Relaxed surfaces of Zr2Si3 (Pmma)

Miller indices refer to the conventional cell with roughly a = 3.7 Å, b = 3.7 Å, c = 24.6 Å. A slab's termination, or an adsorbate's site, needn't be the most stable one. Unless it was free, the lattice is the bulk crystal's, which may come from another functional.

A (001) slab (12 Si and 8 Zr atoms), relaxed in RPBE:
20
Lattice="3.7251 0 0 0 3.7621 0 0 0 38.3446" pbc="T T F"
Si 2.794 0 7.795
Zr 0.931 1.881 8.29
Si 0.931 0 10.42
Si 2.794 1.881 10.428
Zr 2.794 0 12.566
Si 0.931 1.881 13.363
Si 2.794 1.881 14.938
Zr 0.931 0 15.593
Zr 2.794 1.881 17.716
Si 0.931 0 18.376
Si 2.794 0 19.969
Zr 0.931 1.881 20.628
Zr 2.794 0 22.752
Si 0.931 1.881 23.407
Si 2.794 1.881 24.981
Zr 0.931 0 25.778
Si 2.794 0 27.925
Si 0.931 1.881 27.917
Zr 2.794 1.881 30.055
Si 0.931 0 30.549

A (001) slab with H added as an adsorbate (1 H, 48 Si and 32 Zr atoms), relaxed in RPBE with the first 40 atoms held:
81
Lattice="0 7.5243 0 -7.4502 -3.7621 0 0 0 38.3446" pbc="T T F"
Si -4.656 0 6.545
Si -0.931 0 6.545
Si -4.656 3.762 6.545
Si -0.931 3.762 6.545
Zr -6.519 -1.881 7.04
Zr -6.519 1.881 7.04
Zr -2.794 1.881 7.04
Zr -2.794 5.643 7.04
Si -4.656 -1.881 9.178
Si -6.519 0 9.17
Si -2.794 0 9.17
Si -4.656 1.881 9.178
Si -0.931 1.881 9.178
Si -6.519 3.762 9.17
Si -2.794 3.762 9.17
Si -0.931 5.643 9.178
Zr -4.656 0 11.316
Zr -0.931 0 11.316
Zr -4.656 3.762 11.316
Zr -0.931 3.762 11.316
Si -6.519 -1.881 12.113
Si -6.519 1.881 12.113
Si -2.794 1.881 12.113
Si -2.794 5.643 12.113
Si -4.656 -1.881 13.688
Si -4.656 1.881 13.688
Si -0.931 1.881 13.688
Si -0.931 5.643 13.688
Zr -6.519 0 14.343
Zr -2.794 0 14.343
Zr -6.519 3.762 14.343
Zr -2.794 3.762 14.343
Zr -4.656 -1.881 16.466
Zr -4.656 1.881 16.466
Zr -0.931 1.881 16.466
Zr -0.931 5.643 16.466
Si -6.519 0 17.126
Si -2.794 0 17.126
Si -6.519 3.762 17.126
Si -2.794 3.762 17.126
Si -4.656 0 18.714
Si -0.931 0 18.715
Si -4.656 3.762 18.715
Si -0.931 3.762 18.714
Zr -6.519 -1.881 19.372
Zr -6.519 1.881 19.372
Zr -2.794 1.881 19.372
Zr -2.794 5.643 19.372
Zr -4.657 0 21.493
Zr -0.93 0 21.495
Zr -4.658 3.762 21.495
Zr -0.931 3.762 21.493
Si -6.519 -1.88 22.154
Si -6.519 1.88 22.154
Si -2.794 1.881 22.155
Si -2.794 5.643 22.155
Si -4.655 -1.877 23.729
Si -4.655 1.877 23.729
Si -0.932 1.885 23.729
Si -0.932 5.639 23.729
Zr -6.519 0 24.52
Zr -2.787 0 24.516
Zr -6.519 3.762 24.507
Zr -2.801 3.762 24.516
Si -6.519 -1.875 26.673
Si -4.647 0 26.671
Si -0.935 0 26.672
Si -6.519 1.875 26.673
Si -2.794 1.881 26.659
Si -4.653 3.762 26.672
Si -0.941 3.762 26.671
Si -2.794 5.643 26.659
Zr -4.667 -1.897 28.795
Zr -4.667 1.897 28.795
Zr -0.921 1.865 28.795
Zr -0.921 5.659 28.795
Si -6.519 0 29.247
Si -2.807 0 29.219
Si -2.781 3.762 29.219
Si -6.519 3.762 29.888
H -6.519 3.762 31.414

A (001) slab with OH added as an adsorbate (1 H, 1 O, 48 Si and 32 Zr atoms), relaxed in RPBE with the first 40 atoms held:
82
Lattice="0 7.5243 0 -7.4502 -3.7621 0 0 0 38.3446" pbc="T T F"
Si -4.656 0 6.545
Si -0.931 0 6.545
Si -4.656 3.762 6.545
Si -0.931 3.762 6.545
Zr -6.519 -1.881 7.04
Zr -6.519 1.881 7.04
Zr -2.794 1.881 7.04
Zr -2.794 5.643 7.04
Si -4.656 -1.881 9.178
Si -6.519 0 9.17
Si -2.794 0 9.17
Si -4.656 1.881 9.178
Si -0.931 1.881 9.178
Si -6.519 3.762 9.17
Si -2.794 3.762 9.17
Si -0.931 5.643 9.178
Zr -4.656 0 11.316
Zr -0.931 0 11.316
Zr -4.656 3.762 11.316
Zr -0.931 3.762 11.316
Si -6.519 -1.881 12.113
Si -6.519 1.881 12.113
Si -2.794 1.881 12.113
Si -2.794 5.643 12.113
Si -4.656 -1.881 13.688
Si -4.656 1.881 13.688
Si -0.931 1.881 13.688
Si -0.931 5.643 13.688
Zr -6.519 0 14.343
Zr -2.794 0 14.343
Zr -6.519 3.762 14.343
Zr -2.794 3.762 14.343
Zr -4.656 -1.881 16.466
Zr -4.656 1.881 16.466
Zr -0.931 1.881 16.466
Zr -0.931 5.643 16.466
Si -6.519 0 17.126
Si -2.794 0 17.126
Si -6.519 3.762 17.126
Si -2.794 3.762 17.126
Si -4.656 0 18.715
Si -0.931 0 18.715
Si -4.656 3.762 18.715
Si -0.931 3.762 18.715
Zr -6.519 -1.881 19.373
Zr -6.519 1.881 19.373
Zr -2.794 1.881 19.372
Zr -2.794 5.643 19.372
Zr -4.657 0 21.496
Zr -0.931 0 21.497
Zr -4.657 3.762 21.496
Zr -0.93 3.762 21.497
Si -6.519 -1.881 22.155
Si -6.519 1.882 22.155
Si -2.794 1.881 22.156
Si -2.794 5.643 22.156
Si -4.656 -1.878 23.73
Si -4.656 1.879 23.73
Si -0.932 1.884 23.731
Si -0.932 5.641 23.731
Zr -6.519 0 24.525
Zr -2.789 0 24.521
Zr -6.519 3.762 24.516
Zr -2.799 3.762 24.521
Si -6.519 -1.881 26.679
Si -4.652 0 26.674
Si -0.933 0.001 26.681
Si -6.518 1.881 26.679
Si -2.795 1.881 26.664
Si -4.656 3.762 26.682
Si -0.935 3.763 26.676
Si -2.794 5.644 26.663
Zr -4.661 -1.888 28.8
Zr -4.66 1.887 28.801
Zr -0.927 1.877 28.803
Zr -0.925 5.65 28.802
Si -2.796 0 29.226
Si -2.796 3.763 29.244
Si -6.515 0 29.274
Si -6.522 3.764 29.863
O -6.654 3.76 31.57
H -5.822 3.866 32.058

A (001) slab (48 Si and 32 Zr atoms), relaxed in RPBE with the first 40 atoms held:
80
Lattice="0 7.5243 0 -7.4502 -3.7621 0 0 0 38.3446" pbc="T T F"
Si -4.656 0 6.545
Si -0.931 0 6.545
Si -4.656 3.762 6.545
Si -0.931 3.762 6.545
Zr -6.519 -1.881 7.04
Zr -6.519 1.881 7.04
Zr -2.794 1.881 7.04
Zr -2.794 5.643 7.04
Si -4.656 -1.881 9.178
Si -6.519 0 9.17
Si -2.794 0 9.17
Si -4.656 1.881 9.178
Si -0.931 1.881 9.178
Si -6.519 3.762 9.17
Si -2.794 3.762 9.17
Si -0.931 5.643 9.178
Zr -4.656 0 11.316
Zr -0.931 0 11.316
Zr -4.656 3.762 11.316
Zr -0.931 3.762 11.316
Si -6.519 -1.881 12.113
Si -6.519 1.881 12.113
Si -2.794 1.881 12.113
Si -2.794 5.643 12.113
Si -4.656 -1.881 13.688
Si -4.656 1.881 13.688
Si -0.931 1.881 13.688
Si -0.931 5.643 13.688
Zr -6.519 0 14.343
Zr -2.794 0 14.343
Zr -6.519 3.762 14.343
Zr -2.794 3.762 14.343
Zr -4.656 -1.881 16.466
Zr -4.656 1.881 16.466
Zr -0.931 1.881 16.466
Zr -0.931 5.643 16.466
Si -6.519 0 17.126
Si -2.794 0 17.126
Si -6.519 3.762 17.126
Si -2.794 3.762 17.126
Si -4.655 0 18.717
Si -0.93 0 18.718
Si -4.656 3.762 18.718
Si -0.931 3.762 18.717
Zr -6.518 -1.881 19.374
Zr -6.518 1.88 19.374
Zr -2.793 1.881 19.374
Zr -2.793 5.643 19.374
Zr -4.655 0 21.499
Zr -0.929 0 21.5
Zr -4.655 3.762 21.5
Zr -0.93 3.762 21.499
Si -6.517 -1.881 22.154
Si -6.517 1.881 22.154
Si -2.792 1.881 22.153
Si -2.792 5.643 22.153
Si -4.654 -1.881 23.731
Si -4.654 1.881 23.731
Si -0.929 1.881 23.731
Si -0.929 5.643 23.731
Zr -6.517 0 24.53
Zr -2.792 0 24.531
Zr -6.517 3.762 24.529
Zr -2.792 3.762 24.531
Si -6.517 -1.881 26.673
Si -4.657 -0.001 26.68
Si -0.931 0 26.68
Si -6.518 1.881 26.672
Si -2.793 1.881 26.671
Si -4.654 3.762 26.681
Si -0.928 3.762 26.679
Si -2.793 5.643 26.672
Zr -4.655 -1.882 28.813
Zr -4.656 1.882 28.81
Zr -0.93 1.88 28.809
Zr -0.93 5.644 28.81
Si -6.518 0 29.277
Si -2.793 0.001 29.289
Si -6.518 3.762 29.31
Si -2.792 3.761 29.289
